Relaxed structures from a DFT study of these cases:
- solid Al(C7H9N)Cl3 (C7H9N has SMILES Cc1cncc(C)c1); molecular crystal, 2 formula units per primitive cell, hypothetical packing copied from the Ga analogue
- gaseous Al(C7H9N)Cl3 (C7H9N has SMILES Cc1cncc(C)c1); 2 formula units per primitive cell, hypothetical packing copied from the Ga analogue

They can include metastable forms, forms that only their symmetry keeps from distorting, and reference structures, such as a clean host or a free molecule. Many lattices were held, and may come from another functional.

The crystal (Al(C7H9N)Cl3), relaxed in rev-vdW-DF2 with the lattice free:
{"group": "P-1", "cell": {"a": 6.925, "b": 9.129, "c": 9.479, "alpha": 88.4, "beta": 71.63, "gamma": 70.27}, "sites": [["Al", "2i", 0.1537, 0.8936, 0.2208], ["C", "2i", 0.011, 0.7775, 0.8093], ["C", "2i", 0.0421, 0.6197, 0.7887], ["C", "2i", 0.0824, 0.4196, 0.2852], ["C", "2i", 0.2081, 0.4983, 0.8402], ["C", "2i", 0.23, 0.3047, 0.3371], ["C", "2i", 0.2476, 0.15, 0.3133], ["C", "2i", 0.3675, 0.3405, 0.4161], ["Cl", "2i", 0.1578, 0.1057, 0.7759], ["Cl", "2i", 0.2371, 0.789, 0.4084], ["Cl", "2i", 0.4032, 0.7867, 0.016], ["H", "2i", 0.0634, 0.5425, 0.3028], ["H", "2i", 0.1017, 0.8166, 0.8666], ["H", "2i", 0.1537, 0.4006, 0.8822], ["H", "2i", 0.2478, 0.5479, 0.9273], ["H", "2i", 0.3262, 0.4671, 0.4361], ["H", "2i", 0.348, 0.2884, 0.5237], ["H", "2i", 0.3575, 0.0547, 0.3532], ["H", "2i", 0.3604, 0.4477, 0.7465], ["H", "2i", 0.4593, 0.7109, 0.6504], ["N", "2i", 0.1298, 0.1101, 0.2419]]}

A free molecule (1 Al, 7 C, 3 Cl, 9 H and 1 N atoms), relaxed in rev-vdW-DF2:
21
pbc="F F F"
H 1.975 -1.228 1.155
H -1.067 -0.983 -1.894
H -0.814 2.055 0.915
H 2.059 -2.523 -1.331
H 0.932 -3.399 -0.28
H 0.411 -2.881 -1.901
H 0.808 2.057 2.693
H 2.374 1.356 2.221
H 1.28 0.442 3.274
Cl -1.322 2.642 -2.955
Cl -3.656 0.02 -2.272
Cl -3.312 2.77 0.019
C 1.133 -0.716 0.678
C -0.537 -0.598 -1.019
C -0.394 1.111 0.562
C 0.531 -1.288 -0.448
C 0.68 0.497 1.204
N -0.986 0.573 -0.525
C 1.004 -2.591 -1.024
C 1.315 1.125 2.412
Al -2.413 1.559 -1.484

A free molecule (1 Al, 7 C, 3 Cl, 9 H and 1 N atoms), relaxed in rev-vdW-DF2:
21
pbc="F F F"
H 2.027 -0.875 1.366
H -0.467 2.319 -0.105
H -1.411 -1.58 -1.147
H 1.392 2.882 1.31
H 1.82 1.646 2.518
H 2.804 1.828 1.054
H -0.112 -3.475 -0.419
H 0.575 -3.284 1.212
H 1.625 -3.146 -0.21
Cl -3.52 -0.585 -2.469
Cl -3.59 2.233 -0.238
Cl -1.544 2.338 -3.155
C 1.169 -0.516 0.789
C -0.196 1.264 -0.014
C -0.726 -0.93 -0.599
C 0.907 0.858 0.732
C 0.355 -1.436 0.123
N -0.991 0.389 -0.664
C 1.773 1.86 1.439
C 0.621 -2.914 0.176
Al -2.511 1.124 -1.7
